Relaxed point defects in Mg2CdSe3 (Cc)

Each is one defect in a periodic cell, named by the atoms that it adds and removes. Nearby atoms may have rearranged, and its site needn't be the most stable one. Unless it was free, the lattice is the bulk crystal's, which may come from another functional.

Br in place of one Se atom (BrCd8Mg16Se23, charge -1), relaxed in r2SCAN+rVV10:
48
Lattice="6.1136 -6.3454 -6.9047 6.1136 6.3454 -6.9047 8.5395 -6.3454 6.9172" pbc="T T T"
Mg 10.957 -1.019 -10.449
Se 9.755 -3.111 -9.582
Se 13.381 -1.128 -9.61
Se 9.849 1.136 -9.621
Mg 9.992 -3.339 -7.093
Mg 10.017 1.281 -7.125
Cd 13.429 -1.082 -6.953
Mg 13.468 -5.36 -6.864
Mg 17.029 -3.211 -6.949
Br 9.299 -1.019 -6.297
Se 8.531 -5.193 -6.134
Se 8.527 3.064 -6.071
Se 15.851 -5.287 -6.042
Se 12.284 -3.291 -6.005
Cd 6.222 -1.078 -5.675
Mg 4.996 -3.119 -3.64
Mg 8.159 -1.061 -3.619
Cd 4.925 1.079 -3.608
Cd 8.56 -5.287 -3.466
Mg 8.553 3.149 -3.491
Mg 15.814 -9.455 -3.372
Cd 15.791 -5.389 -3.373
Mg 12.168 -3.154 -3.44
Cd 12.135 1.013 -3.417
Mg 12.349 -7.399 -3.316
Se 3.673 -1.106 -2.668
Se 10.748 -1.136 -2.729
Se 10.939 -9.446 -2.607
Se 11.036 -5.292 -2.579
Se 14.607 -3.081 -2.635
Se 7.296 -3.2 -2.463
Se 7.357 1.131 -2.496
Se 14.675 -7.474 -2.289
Mg 14.631 -11.644 -0.078
Mg 14.652 -3.162 -0.08
Cd 10.987 -1.077 -0.085
Mg 10.912 -5.249 -0.015
Cd 3.662 -1.074 -0.01
Mg 7.393 -3.091 0.067
Se 13.276 -9.706 0.748
Se 13.314 -5.145 0.682
Se 9.816 -7.407 0.836
Se 6.205 -5.184 0.835
Se 13.503 -1.064 0.81
Se 9.752 -3.187 0.956
Se 6.133 -1.057 0.982
Mg 9.788 -7.404 3.397
Se 8.569 -5.324 4.273

Br in place of one Se atom (BrCd16Mg32Se47, charge +1), relaxed in r2SCAN+rVV10:
96
Lattice="-14.6531 0 -0.0125 -7.3265 12.6908 -0.0062 4.9006 0 -13.8157" pbc="T T T"
Mg -13.424 7.363 -13.828
Cd -6.079 11.605 -13.823
Br -7.327 1.103 -13.006
Se 0.009 1.106 -13
Se -3.674 7.439 -13
Se -11.005 7.478 -13.005
Se -10.99 3.121 -12.929
Se -3.68 3.086 -12.924
Se -7.262 5.286 -12.921
Se 0.076 5.275 -12.91
Se -14.695 9.423 -12.918
Se -7.326 9.45 -12.92
Se -10.876 11.65 -12.916
Se -3.562 11.627 -12.921
Cd 0.022 1.08 -10.351
Mg -11.003 3.162 -10.362
Mg -3.629 3.185 -10.358
Mg -7.304 5.324 -10.357
Mg 0.004 5.29 -10.352
Cd -10.965 7.424 -10.353
Cd -3.642 7.421 -10.351
Mg -7.303 9.502 -10.358
Mg -3.689 11.639 -10.359
Mg -14.615 9.477 -10.346
Mg -10.97 11.614 -10.348
Cd -7.315 1.08 -10.053
Se -12.225 5.244 -9.556
Se -15.903 11.558 -9.572
Se -8.553 11.584 -9.555
Se -4.779 1.059 -9.473
Se 2.519 1.057 -9.464
Se -1.238 3.234 -9.47
Se -8.586 3.271 -9.482
Se -4.895 5.236 -9.544
Se -8.473 7.406 -9.467
Se -1.148 7.397 -9.464
Se -12.226 9.583 -9.469
Se -4.901 9.579 -9.474
Mg -12.216 1.054 -6.92
Mg -4.861 1.052 -6.89
Mg -8.538 3.209 -6.896
Mg -1.205 3.194 -6.907
Cd -12.201 5.277 -6.904
Cd -4.864 5.271 -6.893
Mg -15.872 7.39 -6.915
Mg -8.545 7.404 -6.906
Mg -12.191 9.528 -6.905
Mg -4.876 9.526 -6.912
Cd -15.86 11.595 -6.892
Cd -8.531 11.605 -6.903
Se -9.782 1.11 -6.127
Se -2.439 1.109 -6.099
Se -13.452 7.46 -6.101
Se -6.122 7.453 -6.096
Se -13.455 3.108 -6.037
Se -6.13 3.102 -6.038
Se -9.705 5.299 -6.023
Se -2.37 5.289 -6.013
Se -17.127 9.445 -6.04
Se -9.792 9.453 -6.022
Se -13.359 11.637 -6.039
Se -6.029 11.635 -6.027
Cd -9.718 1.092 -3.485
Cd -2.44 1.075 -3.457
Mg -13.433 3.178 -3.486
Mg -6.081 3.156 -3.472
Mg -9.771 5.298 -3.469
Mg -2.451 5.299 -3.459
Cd -13.426 7.438 -3.457
Cd -6.098 7.411 -3.453
Mg -17.08 9.487 -3.487
Mg -9.763 9.492 -3.463
Mg -13.427 11.632 -3.477
Mg -6.136 11.621 -3.48
Se -14.678 5.244 -2.658
Se -18.346 11.595 -2.694
Se -7.245 1.053 -2.579
Se 0.083 1.059 -2.568
Se -11.027 3.225 -2.581
Se -3.681 3.238 -2.565
Se -7.35 5.219 -2.649
Se -10.93 7.393 -2.566
Se -3.602 7.41 -2.555
Se -14.69 9.598 -2.569
Se -7.358 9.575 -2.573
Se -11.004 11.575 -2.649
Mg -14.781 1.054 -0.063
Mg -10.923 3.293 -0.053
Cd -18.152 11.337 -0.116
Mg -7.299 1.063 -0.031
Mg -3.654 3.189 -0.007
Cd -14.66 5.3 -0.026
Cd -7.309 5.264 -0.007
Mg -10.995 7.399 -0.013
Mg -14.613 9.527 -0.012
Mg -7.342 9.509 -0.025

Br in place of one Se atom (BrCd8Mg16Se23, charge +1), relaxed in HSE06:
48
Lattice="6.1136 -6.3454 -6.9047 6.1136 6.3454 -6.9047 8.5395 -6.3454 6.9172" pbc="T T T"
Mg 10.982 -1.039 -10.361
Se 9.746 -3.11 -9.483
Se 13.411 -1.137 -9.548
Se 9.837 1.059 -9.459
Mg 9.846 -3.05 -6.957
Mg 13.474 -5.281 -6.922
Cd 13.438 -1.083 -6.884
Mg 9.782 1.03 -6.902
Br 8.543 -5.232 -6.097
Se 15.881 -5.23 -6.084
Se 12.207 1.123 -6.098
Se 12.187 -3.26 -6.019
Se 8.604 -1.065 -6.008
Se 8.506 3.077 -6.002
Mg 4.881 -3.201 -3.467
Mg 12.237 -3.173 -3.456
Cd 4.922 1.097 -3.463
Mg 12.224 -7.412 -3.44
Cd 15.882 -5.266 -3.441
Mg 8.584 -1.034 -3.449
Cd 12.229 1.081 -3.45
Mg 8.593 3.146 -3.436
Cd 8.542 -5.264 -3.137
Se 3.645 -1.095 -2.676
Se 10.983 -9.452 -2.557
Se 14.645 -7.46 -2.643
Se 11.074 -5.287 -2.568
Se 7.285 -3.066 -2.565
Se 14.632 -3.102 -2.568
Se 10.996 -1.108 -2.635
Se 7.402 1.056 -2.568
Mg 14.532 -11.64 -0.05
Cd 3.817 -1.349 -0.102
Mg 11.006 -9.499 0.005
Cd 14.653 -7.411 -0.006
Mg 11.005 -5.299 0.006
Mg 14.65 -3.158 -0.017
Mg 7.357 -3.146 0.013
Cd 10.999 -1.076 0.011
Se 13.422 -5.231 0.817
Se 13.419 -9.579 0.895
Se 9.826 -7.399 0.878
Se 9.756 -3.245 0.875
Se 13.508 -1.056 0.904
Se 6.188 -1.032 0.9
Mg 9.748 -7.405 3.433
Mg 9.772 -3.183 3.433
Se 8.625 -5.289 4.339

Br in place of one Se atom (BrCd8Mg16Se23, charge -1), relaxed in HSE06:
48
Lattice="6.1136 -6.3454 -6.9047 6.1136 6.3454 -6.9047 8.5395 -6.3454 6.9172" pbc="T T T"
Mg 11.166 -0.942 -10.445
Mg 14.689 -3.164 -10.324
Se 9.806 -2.98 -9.609
Se 13.451 -1.207 -9.354
Se 9.876 1.076 -9.447
Mg 10.012 -2.955 -7.085
Mg 13.452 -5.286 -6.938
Mg 9.804 1.023 -6.873
Br 9.015 -5.278 -6.791
Cd 13.478 -1.065 -6.752
Mg 6.298 -5.252 -6.498
Se 15.874 -5.225 -6.096
Se 8.628 -1.094 -6.009
Se 12.202 1.129 -5.966
Se 8.543 3.101 -6.022
Se 12.241 -3.258 -5.931
Cd 7.551 -5.216 -3.903
Mg 5.084 -3.29 -3.587
Cd 4.855 1.105 -3.475
Mg 15.884 -9.538 -3.368
Cd 15.925 -5.249 -3.441
Mg 12.136 -3.289 -3.358
Mg 8.567 -1.046 -3.411
Mg 12.109 -7.26 -3.343
Cd 12.329 1.099 -3.296
Se 3.708 -1.209 -2.822
Se 14.61 -7.418 -2.666
Se 10.978 -9.429 -2.553
Se 10.739 -5.265 -2.633
Se 14.608 -3.107 -2.585
Se 11 -1.099 -2.632
Se 7.372 1.073 -2.6
Se 7.29 -2.924 -2.339
Cd 4.015 -1.481 -0.261
Mg 10.952 -5.281 -0.11
Mg 10.958 -9.453 0.003
Cd 14.661 -7.372 -0.026
Mg 14.67 -3.157 -0.034
Cd 10.986 -1.102 0.014
Mg 7.4 -3.156 0.154
Se 13.37 -9.516 0.786
Se 13.391 -5.206 0.781
Se 13.495 -1.075 0.824
Se 9.863 -7.351 0.975
Se 9.794 -3.262 0.979
Se 6.244 -1.033 1
Mg 9.752 -7.354 3.533
Se 8.676 -5.269 4.57

Si in place of one Cd atom (Cd7Mg16Se24Si, charge +2), relaxed in r2SCAN+rVV10:
48
Lattice="6.1136 -6.3454 -6.9047 6.1136 6.3454 -6.9047 8.5395 -6.3454 6.9172" pbc="T T T"
Mg 11.055 -1.06 -10.414
Se 9.797 -3.127 -9.554
Se 9.89 1.067 -9.557
Se 13.445 -1.122 -9.545
Mg 9.764 -3.225 -7
Mg 9.756 1.109 -7.006
Mg 6.174 -5.324 -6.946
Mg 13.458 -5.266 -6.864
Cd 13.426 -1.083 -6.902
Mg 6.178 3.199 -6.937
Se 8.317 -1.06 -6.161
Se 8.552 -5.246 -6.075
Se 12.138 1.087 -6.105
Se 15.91 -5.223 -6.039
Se 12.126 -3.225 -6.037
Se 8.538 3.097 -6.012
Mg 12.184 -3.18 -3.482
Cd 12.179 1.06 -3.463
Mg 12.178 -7.389 -3.382
Cd 8.576 -5.284 -3.419
Cd 15.922 -5.165 -3.405
Mg 4.957 -3.126 -3.417
Mg 8.483 -1.053 -3.432
Cd 4.938 0.994 -3.353
Mg 8.588 3.164 -3.445
Se 10.913 -1.117 -2.689
Se 14.578 -3.094 -2.552
Se 3.626 -1.135 -2.595
Se 10.984 -9.458 -2.539
Se 11.072 -5.275 -2.524
Se 7.325 -3.117 -2.537
Se 7.418 1.068 -2.536
Se 14.676 -7.436 -2.319
Mg 10.97 -9.455 -0.006
Si 14.668 -7.416 -0.01
Mg 10.967 -5.347 0.007
Mg 7.356 -3.195 0.039
Cd 10.963 -1.089 -0.034
Cd 3.749 -1.087 0.076
Se 13.577 -9.309 0.789
Se 13.585 -5.52 0.75
Se 13.481 -1.06 0.848
Se 9.81 -7.405 0.934
Se 9.782 -3.26 0.943
Se 6.259 -1.06 0.974
Mg 9.74 -7.389 3.488
Mg 9.804 -3.247 3.5
Se 8.562 -5.284 4.347

Si in place of one Cd atom (Cd15Mg32Se48Si), relaxed in r2SCAN+rVV10:
96
Lattice="-14.6531 0 -0.0125 -7.3265 12.6908 -0.0062 4.9006 0 -13.8157" pbc="T T T"
Si -9.753 5.257 -13.752
Cd -2.413 5.264 -13.812
Se -10.999 7.494 -13.065
Se -7.316 1.127 -13.023
Se -0.004 1.075 -13.01
Se -11.052 3.025 -12.954
Se -3.625 7.473 -13.014
Se -3.642 3.092 -12.925
Se -7.147 5.306 -12.94
Se 0.092 5.29 -12.932
Se -7.321 9.445 -12.936
Se -14.647 9.478 -12.934
Se -10.886 11.641 -12.929
Se -3.556 11.613 -12.923
Cd -7.29 1.078 -10.374
Cd 0.051 1.079 -10.367
Mg -10.961 3.132 -10.391
Mg -3.621 3.152 -10.363
Mg -7.283 5.293 -10.385
Mg 0.021 5.294 -10.371
Cd -10.937 7.42 -10.407
Cd -3.633 7.413 -10.373
Mg -14.609 9.49 -10.372
Mg -7.29 9.5 -10.372
Mg -10.966 11.641 -10.369
Mg -3.638 11.629 -10.364
Se -12.195 5.228 -9.594
Se -15.862 11.57 -9.572
Se -8.537 11.579 -9.566
Se 2.535 1.039 -9.456
Se -4.798 1.055 -9.474
Se -8.555 3.248 -9.503
Se -1.215 3.24 -9.475
Se -4.867 5.225 -9.535
Se -8.454 7.394 -9.487
Se -1.137 7.394 -9.471
Se -12.201 9.578 -9.493
Se -4.888 9.579 -9.482
Mg -12.204 1.052 -6.913
Mg -4.878 1.056 -6.913
Mg -8.528 3.195 -6.935
Mg -1.196 3.2 -6.91
Cd -12.183 5.264 -6.939
Cd -4.859 5.266 -6.888
Mg -15.869 7.388 -6.92
Mg -8.543 7.394 -6.921
Mg -12.182 9.528 -6.931
Mg -4.858 9.529 -6.92
Cd -15.845 11.611 -6.93
Cd -8.518 11.618 -6.924
Se -9.771 1.116 -6.12
Se -2.449 1.118 -6.109
Se -13.437 7.453 -6.111
Se -6.118 7.462 -6.099
Se -13.446 3.111 -6.023
Se -6.132 3.102 -6.024
Se -9.695 5.288 -6.025
Se -2.364 5.289 -5.985
Se -17.11 9.449 -6.04
Se -9.779 9.453 -6.038
Se -13.349 11.631 -6.041
Se -6.025 11.63 -6.029
Cd -9.753 1.087 -3.475
Cd -2.428 1.07 -3.464
Mg -13.417 3.168 -3.454
Mg -6.092 3.153 -3.462
Mg -9.763 5.293 -3.463
Cd -13.401 7.431 -3.458
Cd -6.096 7.426 -3.453
Mg -17.082 9.503 -3.479
Mg -9.746 9.499 -3.476
Mg -13.43 11.642 -3.481
Mg -6.101 11.643 -3.47
Mg -2.435 5.294 -3.42
Se -18.328 11.582 -2.666
Se -11.004 11.568 -2.66
Se -7.259 1.053 -2.574
Se 0.069 1.056 -2.573
Se -11.009 3.243 -2.573
Se -3.69 3.233 -2.568
Se -14.658 5.247 -2.553
Se -7.34 5.229 -2.644
Se -10.907 7.405 -2.572
Se -3.599 7.409 -2.561
Se -14.676 9.593 -2.592
Se -7.347 9.595 -2.575
Mg -14.645 1.024 -0.024
Mg -7.316 1.043 -0.013
Mg -10.938 3.194 -0.008
Mg -3.691 3.159 -0.01
Mg -18.345 7.419 -0.018
Mg -10.946 7.411 -0.008
Mg -7.278 9.54 -0.014
Mg -14.615 9.562 -0.033
Cd -18.271 11.632 -0.019
Cd -10.939 11.593 -0.013

Si in place of one Cd atom (Cd15Mg32Se48Si, charge +1, atomic moments summing to 0.6 μB), relaxed in r2SCAN+rVV10:
96
Lattice="-14.6531 0 -0.0125 -7.3265 12.6908 -0.0062 4.9006 0 -13.8157" pbc="T T T"
Mg -2.43 1.041 -13.82
Si -9.751 5.271 -13.826
Se -10.913 7.312 -13.073
Se -7.33 1.115 -13.008
Se 0.011 1.125 -13.004
Se -10.937 3.234 -13.006
Se -7.389 5.295 -13.008
Se -3.685 7.456 -13.01
Se -3.696 3.105 -12.938
Se 0.076 5.288 -12.911
Se -14.642 9.431 -12.945
Se -7.337 9.448 -12.933
Se -10.902 11.599 -12.936
Se -3.576 11.662 -12.928
Cd -7.291 1.06 -10.356
Cd 0.019 1.086 -10.352
Mg -3.649 3.146 -10.371
Mg -10.952 3.179 -10.366
Mg -7.332 5.294 -10.37
Mg -0.019 5.294 -10.351
Cd -3.645 7.435 -10.357
Mg -14.63 9.488 -10.38
Mg -7.291 9.518 -10.369
Mg -10.975 11.627 -10.374
Mg -3.649 11.652 -10.365
Cd -10.952 7.392 -10.338
Se -12.236 5.225 -9.569
Se -4.906 5.231 -9.583
Se -15.877 11.566 -9.575
Se -8.552 11.581 -9.567
Se -4.8 1.041 -9.478
Se 2.527 1.085 -9.49
Se -8.556 3.238 -9.502
Se -1.251 3.24 -9.468
Se -8.458 7.406 -9.495
Se -1.152 7.402 -9.462
Se -12.217 9.554 -9.507
Se -4.895 9.601 -9.482
Mg -4.884 1.04 -6.916
Mg -12.209 1.07 -6.925
Mg -8.518 3.189 -6.926
Mg -1.21 3.188 -6.906
Cd -12.186 5.261 -6.907
Cd -4.858 5.265 -6.918
Mg -15.884 7.399 -6.915
Mg -8.531 7.399 -6.919
Mg -12.19 9.521 -6.925
Mg -4.865 9.548 -6.917
Cd -15.855 11.612 -6.924
Cd -8.526 11.613 -6.917
Se -9.781 1.12 -6.122
Se -2.458 1.11 -6.108
Se -13.455 7.44 -6.092
Se -6.104 7.46 -6.112
Se -13.466 3.124 -6.002
Se -6.117 3.104 -6.036
Se -9.69 5.29 -6.043
Se -2.359 5.288 -5.988
Se -9.787 9.445 -6.04
Se -17.118 9.454 -6.036
Se -13.36 11.618 -6.036
Se -6.032 11.651 -6.031
Cd -9.748 1.076 -3.478
Cd -2.444 1.06 -3.47
Mg -6.093 3.151 -3.471
Mg -9.748 5.293 -3.484
Cd -6.09 7.431 -3.464
Cd -13.394 7.47 -3.457
Mg -17.096 9.516 -3.482
Mg -9.742 9.506 -3.478
Mg -13.435 11.645 -3.477
Mg -6.108 11.643 -3.472
Mg -13.406 3.138 -3.443
Mg -2.468 5.297 -3.437
Se -7.331 5.235 -2.651
Se -18.339 11.59 -2.658
Se -7.26 1.055 -2.564
Se 0.052 1.063 -2.565
Se -3.681 3.235 -2.57
Se -11.01 3.252 -2.585
Se -10.913 7.393 -2.58
Se -3.586 7.408 -2.562
Se -14.694 9.587 -2.576
Se -7.346 9.59 -2.567
Se -11.014 11.564 -2.65
Se -14.662 5.251 -2.468
Mg -14.632 1.048 -0.033
Mg -10.983 3.164 -0.04
Mg -3.681 3.208 -0.024
Cd -7.325 5.266 -0.009
Mg -18.336 7.369 -0.034
Mg -10.993 7.426 -0.035
Mg -14.616 9.528 -0.03
Mg -7.31 9.539 -0.005
Cd -18.303 11.609 -0.017
Cd -10.975 11.617 -0.01

Si in place of one Cd atom (Cd7Mg16Se24Si, charge +1, atomic moments summing to 0.6 μB), relaxed in HSE06:
48
Lattice="6.1136 -6.3454 -6.9047 6.1136 6.3454 -6.9047 8.5395 -6.3454 6.9172" pbc="T T T"
Mg 11.032 -1.056 -10.397
Se 13.438 -1.117 -9.553
Se 9.776 -3.118 -9.526
Se 9.866 1.06 -9.525
Mg 9.79 -3.183 -6.962
Mg 9.787 1.079 -6.964
Mg 6.141 -5.294 -6.932
Mg 13.461 -5.289 -6.904
Si 6.142 -1.08 -6.935
Cd 13.435 -1.081 -6.907
Mg 6.149 3.174 -6.93
Se 8.546 -5.229 -6.096
Se 15.898 -5.234 -6.075
Se 8.49 -1.052 -6.107
Se 12.189 1.109 -6.107
Se 12.173 -3.244 -6.039
Se 8.533 3.091 -6.027
Mg 4.924 -3.157 -3.453
Mg 12.207 -3.193 -3.479
Mg 8.532 -1.052 -3.47
Cd 12.199 1.074 -3.462
Mg 8.572 3.157 -3.462
Mg 12.196 -7.395 -3.44
Cd 8.561 -5.272 -3.444
Cd 15.899 -5.224 -3.434
Cd 4.913 1.029 -3.418
Se 10.953 -1.118 -2.674
Se 10.972 -9.449 -2.562
Se 11.061 -5.289 -2.556
Se 7.313 -3.102 -2.572
Se 14.603 -3.106 -2.561
Se 3.634 -1.126 -2.629
Se 7.404 1.054 -2.57
Se 14.649 -7.448 -2.477
Mg 10.98 -9.473 -0.012
Mg 10.981 -5.33 -0.009
Mg 7.359 -3.165 0
Cd 3.693 -1.083 0.028
Cd 10.999 -1.088 -0.023
Se 13.483 -9.421 0.822
Se 13.506 -5.42 0.76
Se 9.816 -7.402 0.911
Se 9.774 -3.254 0.905
Se 6.203 -1.057 0.91
Se 13.506 -1.061 0.863
Mg 9.746 -7.393 3.47
Mg 9.787 -3.217 3.467
Se 8.581 -5.284 4.344

Si in place of one Cd atom (Cd7Mg16Se24Si), relaxed in HSE06:
48
Lattice="6.1136 -6.3454 -6.9047 6.1136 6.3454 -6.9047 8.5395 -6.3454 6.9172" pbc="T T T"
Mg 11.005 -1.052 -10.358
Se 9.748 -3.109 -9.485
Se 13.427 -1.115 -9.544
Se 9.839 1.056 -9.478
Si 6.21 -1.104 -6.961
Mg 13.462 -5.312 -6.925
Mg 9.831 -3.155 -6.909
Cd 13.436 -1.08 -6.897
Mg 9.831 1.065 -6.906
Mg 6.117 3.143 -6.908
Se 8.531 -5.209 -6.1
Se 15.89 -5.238 -6.105
Se 12.247 1.138 -6.091
Se 12.227 -3.267 -6.022
Se 8.742 -1.042 -5.973
Se 8.523 3.087 -6.027
Mg 12.178 -7.397 -3.522
Cd 8.543 -5.261 -3.451
Cd 15.876 -5.264 -3.458
Mg 4.89 -3.182 -3.465
Mg 12.226 -3.201 -3.461
Cd 4.88 1.061 -3.456
Mg 8.553 3.15 -3.465
Mg 8.595 -1.048 -3.433
Cd 12.213 1.085 -3.445
Se 14.593 -7.46 -2.695
Se 3.623 -1.119 -2.652
Se 10.953 -9.441 -2.58
Se 11.045 -5.298 -2.581
Se 7.299 -3.09 -2.582
Se 14.621 -3.113 -2.553
Se 11.009 -1.118 -2.615
Se 7.384 1.049 -2.581
Mg 14.641 -11.614 0.011
Mg 10.984 -9.483 -0.017
Mg 10.995 -5.326 -0.022
Mg 7.368 -3.138 -0.019
Cd 3.62 -1.074 -0.009
Cd 11.042 -1.087 0.027
Se 13.439 -5.353 0.784
Se 6.138 -1.056 0.834
Se 13.393 -9.514 0.871
Se 9.814 -7.401 0.9
Se 9.775 -3.257 0.872
Se 13.538 -1.066 0.904
Mg 9.767 -3.194 3.431
Mg 9.738 -7.394 3.461
Se 8.595 -5.28 4.355

Bi in place of one Mg atom (BiCd8Mg15Se24, charge -1), loosely relaxed in r2SCAN+rVV10:
48
Lattice="6.1136 -6.3454 -6.9047 6.1136 6.3454 -6.9047 8.5395 -6.3454 6.9172" pbc="T T T"
Mg 11.089 -1.138 -10.308
Se 13.499 -1.14 -9.524
Se 9.797 -3.168 -9.448
Se 9.777 0.649 -9.152
Mg 6.213 -5.329 -6.972
Mg 17.088 -3.185 -6.954
Mg 13.387 -5.334 -6.935
Mg 9.802 -3.161 -6.887
Cd 13.43 -1.074 -6.883
Mg 6.103 3.201 -6.864
Mg 9.856 0.994 -6.687
Se 15.825 -5.292 -6.281
Se 8.566 -5.217 -5.991
Se 12.206 -3.263 -6.008
Se 12.286 1.123 -5.986
Se 8.51 3.059 -5.989
Se 8.637 -1.106 -5.901
Bi 4.157 -3.316 -3.774
Cd 16.15 -4.775 -3.685
Cd 4.921 1.028 -3.456
Mg 15.928 -9.43 -3.405
Mg 12.347 -7.386 -3.411
Mg 12.187 -3.204 -3.445
Mg 8.584 3.123 -3.438
Cd 8.571 -5.2 -3.317
Mg 8.558 -1.131 -3.343
Cd 12.281 1.12 -3.337
Se 14.808 -7.216 -2.816
Se 10.977 -9.401 -2.622
Se 11.014 -1.093 -2.645
Se 7.395 1.031 -2.573
Se 11.102 -5.325 -2.537
Se 14.521 -3.028 -2.484
Se 7.362 -3.111 -2.433
Se 3.487 -0.923 -2.417
Cd 14.828 -7.303 -0.2
Mg 11.026 -5.327 0.013
Mg 7.448 -3.173 0.046
Cd 11.039 -1.132 -0.004
Cd 3.689 -1.093 0.229
Se 13.477 -9.523 0.349
Se 13.449 -5.266 0.827
Se 9.833 -7.42 0.874
Se 9.84 -3.275 0.945
Se 6.208 -1.092 0.934
Se 13.524 -1.009 0.949
Mg 9.724 -7.429 3.43
Se 8.682 -5.253 4.305

Bi in place of one Mg atom (BiCd8Mg15Se24, atomic moments summing to 0.6 μB), loosely relaxed in r2SCAN+rVV10:
48
Lattice="6.1136 -6.3454 -6.9047 6.1136 6.3454 -6.9047 8.5395 -6.3454 6.9172" pbc="T T T"
Mg 11.011 -1.06 -10.359
Se 13.42 -1.072 -9.505
Se 9.803 -3.118 -9.434
Se 9.597 0.829 -9.338
Mg 16.984 -3.123 -7.002
Mg 13.405 -5.288 -6.902
Mg 9.786 -3.133 -6.884
Cd 13.414 -1.056 -6.855
Mg 9.726 1.067 -6.794
Se 8.53 -5.201 -6.065
Se 15.835 -5.213 -6.108
Se 12.175 1.146 -6.08
Se 12.179 -3.231 -5.992
Se 8.578 -1.063 -5.959
Se 8.479 3.138 -6.01
Bi 5.31 -3.774 -3.725
Mg 12.204 -7.411 -3.451
Cd 15.713 -5.225 -3.479
Mg 8.491 3.185 -3.464
Mg 15.96 -9.525 -3.401
Cd 8.662 -5.306 -3.422
Mg 12.211 -3.157 -3.439
Mg 8.62 -0.939 -3.412
Cd 4.832 0.999 -3.389
Cd 12.282 1.128 -3.421
Se 14.627 -7.478 -2.67
Se 10.9 -9.443 -2.64
Se 3.663 -1.208 -2.636
Se 11.035 -1.05 -2.623
Se 11.143 -5.293 -2.528
Se 14.597 -3.047 -2.542
Se 7.356 1.09 -2.548
Se 7.71 -3.061 -2.359
Mg 14.68 -11.671 -0.055
Cd 14.667 -7.295 -0.037
Mg 10.988 -5.284 0.018
Mg 14.629 -3.133 0.016
Cd 3.628 -1.053 -0.026
Cd 10.98 -1.068 0.02
Mg 7.371 -3.12 0.154
Se 13.349 -9.55 0.451
Se 9.807 -7.379 0.888
Se 13.394 -5.193 0.867
Se 6.125 -1.029 0.905
Se 13.476 -1.023 0.905
Se 9.788 -3.23 0.957
Mg 9.817 -7.406 3.449
Se 8.668 -5.298 4.304

Bi in place of one Mg atom (BiCd16Mg31Se48, charge +1), relaxed in r2SCAN+rVV10:
96
Lattice="-14.6531 0 -0.0125 -7.3265 12.6908 -0.0062 4.9006 0 -13.8157" pbc="T T T"
Se 0.012 1.116 -13.004
Se -3.676 7.429 -12.997
Se -11.008 7.494 -13.004
Se -7.115 1.102 -12.921
Se -3.641 3.106 -12.923
Se -11.087 3.303 -12.859
Se -7.241 5.282 -12.918
Se 0.071 5.317 -12.92
Se -14.667 9.449 -12.927
Se -7.35 9.411 -12.928
Se -3.692 11.441 -12.852
Se -10.862 11.634 -12.921
Mg -3.624 3.163 -10.36
Mg -7.311 5.301 -10.352
Mg 0.007 5.307 -10.361
Cd -10.956 7.443 -10.356
Mg -14.622 9.495 -10.359
Mg -7.302 9.489 -10.366
Mg -10.966 11.632 -10.361
Cd 0.018 1.079 -10.349
Mg -10.981 3.187 -10.27
Cd -3.632 7.403 -10.349
Mg -3.668 11.608 -10.268
Cd -7.281 1.079 -10.227
Se -15.883 11.573 -9.557
Se -8.541 11.571 -9.568
Se -4.77 1.056 -9.46
Se 2.523 1.055 -9.476
Se -8.564 3.248 -9.466
Se -1.223 3.248 -9.483
Se -4.892 5.22 -9.549
Se -12.228 5.27 -9.548
Se -8.468 7.398 -9.471
Se -1.143 7.407 -9.464
Se -4.908 9.548 -9.463
Se -12.225 9.596 -9.478
Mg -12.201 1.05 -6.921
Mg -4.885 1.051 -6.908
Mg -8.53 3.196 -6.892
Mg -1.195 3.206 -6.925
Cd -12.185 5.304 -6.907
Cd -4.864 5.261 -6.902
Mg -15.87 7.397 -6.919
Mg -8.542 7.395 -6.912
Mg -12.189 9.542 -6.918
Mg -4.859 9.502 -6.91
Cd -15.861 11.606 -6.893
Cd -8.524 11.594 -6.923
Se -2.447 1.113 -6.152
Se -9.783 1.113 -6.1
Se -13.438 3.121 -6.074
Se -6.122 7.445 -6.094
Se -13.45 7.476 -6.102
Se -6.018 11.618 -6.063
Se -6.126 3.1 -6.023
Se -9.697 5.294 -6.016
Se -2.367 5.289 -6.019
Se -17.117 9.446 -6.027
Se -9.787 9.448 -6.028
Se -13.361 11.638 -6.029
Cd -9.747 1.079 -3.457
Cd -2.528 1.083 -3.532
Mg -13.373 3.226 -3.537
Mg -6.102 3.157 -3.467
Mg -9.767 5.299 -3.463
Mg -2.446 5.306 -3.469
Cd -13.414 7.438 -3.465
Cd -6.088 7.412 -3.457
Mg -17.076 9.496 -3.471
Mg -9.75 9.486 -3.474
Mg -13.445 11.636 -3.476
Mg -6.067 11.566 -3.526
Se 0.067 1.057 -2.81
Se -14.672 5.231 -2.662
Se -18.333 11.581 -2.653
Se -11.005 11.571 -2.665
Se -7.255 1.055 -2.567
Se -11.015 3.237 -2.568
Se -3.688 3.247 -2.573
Se -7.346 5.23 -2.649
Se -10.924 7.399 -2.569
Se -3.596 7.405 -2.563
Se -14.68 9.589 -2.574
Se -7.351 9.588 -2.568
Bi -14.64 1.049 -0.016
Mg -7.319 1.054 -0.014
Mg -3.731 3.22 -0.025
Mg -10.907 3.252 -0.022
Cd -7.309 5.269 -0.01
Cd -14.598 5.381 -0.038
Mg -18.319 7.399 -0.023
Mg -10.986 7.386 -0.016
Mg -7.289 9.44 -0.026
Mg -14.633 9.533 -0.021
Cd -18.221 11.52 -0.025
Cd -11.089 11.584 -0.037
